Relaxed structures from a DFT study of a free-standing (010) film of 2 cation layers cut from monoclinic (P21/c) HfO2; bare

They can include metastable forms, forms that only their symmetry keeps from distorting, and reference structures, such as a clean host or a free molecule. Many lattices were held, and may come from another functional. Learned potentials proposed many of the starting structures, and made any amorphous part.

A film (4 Hf and 8 O atoms), relaxed in r2SCAN+rVV10:
12
Lattice="5.0868 0 0 0.8486 5.1799 0 0 0 18.4" pbc="T T F"
O 2.577 0.466 6.988
O 5.545 3.056 6.988
Hf 1.518 1.762 8.017
Hf 4.486 4.351 8.017
O 5.121 0.467 8.713
O 3.002 3.056 8.713
O 2.578 0.467 9.687
O 5.546 3.056 9.687
Hf 4.062 1.762 10.383
Hf 1.943 4.351 10.383
O 5.122 0.467 11.412
O 3.003 3.057 11.412

A film (4 Hf and 8 O atoms), relaxed in r2SCAN+rVV10:
12
Lattice="5.0868 0 0 0.8486 5.1799 0 0 0 18.8" pbc="T T F"
O 3.321 2.258 7.016
O 0.811 3.454 7.355
Hf 1.685 1.74 7.933
Hf 4.211 3.493 8.319
O 2.885 5.048 8.899
O 5.065 1.859 9.216
O 2.615 2.508 9.477
O 5.131 4.437 10.242
Hf 2.069 4.185 10.674
Hf 4.14 1.355 10.862
O 0.825 0.77 11.563
O 3.209 2.919 11.784

A film (4 Hf and 8 O atoms), relaxed in r2SCAN+rVV10 with its symmetry held:
12
Lattice="5.0868 0 0 0.8486 5.1799 0 0 0 18.8" pbc="T T F"
O 3.234 2.414 6.99
O 0.9 3.539 7.367
Hf 1.734 1.866 8.086
Hf 4.303 3.488 8.263
O 4.941 1.629 8.847
O 2.27 0.014 9.025
O 2.694 2.604 9.775
O 5.365 4.219 9.953
Hf 3.879 0.898 10.537
Hf 2.159 4.456 10.714
O 0.475 0.949 11.433
O 3.658 5.004 11.81
